Relaxed crystal structures

Ta2MoCN2 (P3m1), relaxed in r2SCAN:
{"group": "P3m1", "cell": {"a": 2.931, "c": 8.608}, "sites": [["Mo", "1a", 0, 0, 0], ["C", "1b", "1/3", "2/3", 0.1564], ["Ta", "1a", 0, 0, 0.3313], ["N", "1b", "1/3", "2/3", 0.5031], ["Ta", "1a", 0, 0, 0.6686], ["N", "1b", "1/3", "2/3", 0.8358]]}

Ta2MoCN2 (P3m1), relaxed in PBEsol:
{"group": "P3m1", "cell": {"a": 2.917, "c": 8.561}, "sites": [["Mo", "1a", 0, 0, 0], ["C", "1b", "1/3", "2/3", 0.1571], ["Ta", "1a", 0, 0, 0.3317], ["N", "1b", "1/3", "2/3", 0.5031], ["Ta", "1a", 0, 0, 0.669], ["N", "1b", "1/3", "2/3", 0.8363]]}

Ta2NbMoCN3 (P3m1), relaxed in r2SCAN:
{"group": "P3m1", "cell": {"a": 2.936, "c": 11.489}, "sites": [["Mo", "1a", 0, 0, 0], ["C", "1b", "1/3", "2/3", 0.1162], ["Nb", "1a", 0, 0, 0.2486], ["N", "1b", "1/3", "2/3", 0.3778], ["Ta", "1a", 0, 0, 0.5006], ["N", "1b", "1/3", "2/3", 0.6271], ["Ta", "1a", 0, 0, 0.7518], ["N", "1b", "1/3", "2/3", 0.8764]]}

Ta3NbMo2C2N4 (P3m1), relaxed in r2SCAN:
{"group": "P3m1", "cell": {"a": 2.933, "c": 17.207}, "sites": [["Mo", "1a", 0, 0, 0], ["C", "1b", "1/3", "2/3", 0.0781], ["Ta", "1a", 0, 0, 0.1658], ["N", "1b", "1/3", "2/3", 0.2507], ["Nb", "1a", 0, 0, 0.3342], ["N", "1b", "1/3", "2/3", 0.4188], ["Mo", "1a", 0, 0, 0.5], ["C", "1b", "1/3", "2/3", 0.5783], ["Ta", "1a", 0, 0, 0.6656], ["N", "1b", "1/3", "2/3", 0.7516], ["Ta", "1a", 0, 0, 0.8342], ["N", "1b", "1/3", "2/3", 0.9179]]}

Ta2WCN2 (P3m1), relaxed in r2SCAN:
{"group": "P3m1", "cell": {"a": 2.93, "c": 8.629}, "sites": [["W", "1a", 0, 0, 0], ["C", "1b", "1/3", "2/3", 0.1557], ["Ta", "1a", 0, 0, 0.3308], ["N", "1b", "1/3", "2/3", 0.5029], ["Ta", "1a", 0, 0, 0.6671], ["N", "1b", "1/3", "2/3", 0.8366]]}

Ta3NbMo2C2N4 (Amm2), relaxed in r2SCAN:
{"group": "Amm2", "cell": {"a": 5.715, "b": 2.94, "c": 15.231}, "sites": [["Mo", "2a", 0, 0, 0], ["Mo", "2b", 0.5, 0, 0.0003], ["Ta", "2a", 0, 0, 0.3343], ["Ta", "2b", 0.5, 0, 0.3342], ["Ta", "2a", 0, 0, 0.6656], ["Nb", "2b", 0.5, 0, 0.665], ["N", "4c", 0.2477, 0, 0.1116], ["C", "4c", 0.2504, 0, 0.4456], ["N", "4c", 0.2494, 0, 0.7775]]}

Ta3NbMo2C2N4 (Pm), relaxed in r2SCAN:
{"group": "Pm", "cell": {"a": 5.166, "b": 5.774, "c": 5.25, "beta": 119.51}, "sites": [["Mo", "2c", 0, 0.2472, 0], ["Ta", "1a", 0.3384, 0, 0.6692], ["Ta", "1a", 0.6695, 0, 0.3314], ["Ta", "1b", 0.3372, 0.5, 0.6672], ["Nb", "1b", 0.6693, 0.5, 0.3312], ["C", "2c", 0.3873, 0.2495, -0.0011], ["N", "2c", 0.0074, 0.248, 0.3862], ["N", "2c", 0.6193, 0.248, 0.6149]]}

Ta3NbMo2C2N4 (Pm), relaxed in r2SCAN:
{"group": "Pm", "cell": {"a": 8.801, "b": 2.857, "c": 5.091, "beta": 89.97}, "sites": [["Mo", "1a", 0, 0, 0], ["Mo", "1a", 0.1647, 0, 0.4998], ["Ta", "1a", 0.3302, 0, 0.0015], ["Nb", "1a", 0.498, 0, 0.501], ["Ta", "1a", 0.6667, 0, 0.0012], ["Ta", "1a", 0.8346, 0, 0.5], ["C", "1b", 0.0007, 0.5, 0.3309], ["C", "1b", 0.1643, 0.5, 0.8308], ["N", "1b", 0.3304, 0.5, 0.3312], ["N", "1b", 0.4995, 0.5, 0.8396], ["N", "1b", 0.6681, 0.5, 0.3313], ["N", "1b", 0.8313, 0.5, 0.8324]]}
